Relaxed crystal structures

Sc5Ge2Te2 (Cmce), relaxed in r2SCAN:
{"group": "Cmce", "cell": {"a": 14.33, "b": 7.437, "c": 7.418}, "sites": [["Sc", "4a", 0, 0, 0], ["Sc", "16g", 0.123, 0.1594, 0.3377], ["Ge", "8f", 0, 0.1407, 0.6386], ["Te", "8d", 0.2052, 0, 0]]}

CsSc3Te4 (P63/mmc), relaxed in r2SCAN:
{"group": "P6_3/mmc", "cell": {"a": 4.249, "c": 31.205}, "sites": [["Cs", "2c", "1/3", "2/3", 0.25], ["Sc", "2a", 0, 0, 0], ["Sc", "4f", "1/3", "2/3", 0.6077], ["Te", "4e", 0, 0, 0.159], ["Te", "4f", "1/3", "2/3", 0.0533]]}

CsScTe2 (P63/mmc), no spin, relaxed in r2SCAN:
{"group": "P6_3/mmc", "cell": {"a": 4.35, "c": 17.657}, "sites": [["Cs", "2d", "1/3", "2/3", 0.75], ["Sc", "2a", 0, 0, 0], ["Te", "4f", "1/3", "2/3", 0.0904]]}

Sc4Bi3Se (R-3m), relaxed in r2SCAN:
{"group": "R-3m", "cell": {"a": 4.145, "c": 40.877}, "sites": [["Se", "3a", 0, 0, 0], ["Bi", "3b", 0, 0, 0.5], ["Bi", "6c", 0, 0, 0.2534], ["Sc", "6c", 0, 0, 0.1232], ["Sc", "6c", 0, 0, 0.3698]]}

Sc5SeS5 (C2/m), relaxed in r2SCAN:
{"group": "C2/m", "cell": {"a": 11.745, "b": 5.19, "c": 7.422, "beta": 108.36}, "sites": [["Sc", "2a", 0, 0, 0], ["Sc", "4i", 0.3306, 0, 0.6651], ["Sc", "4i", 0.3376, 0, 0.1666], ["S", "2b", 0, 0.5, 0], ["Se", "2d", 0, 0.5, 0.5], ["S", "4i", 0.1696, 0, 0.3287], ["S", "4i", 0.1692, 0, 0.8394]]}
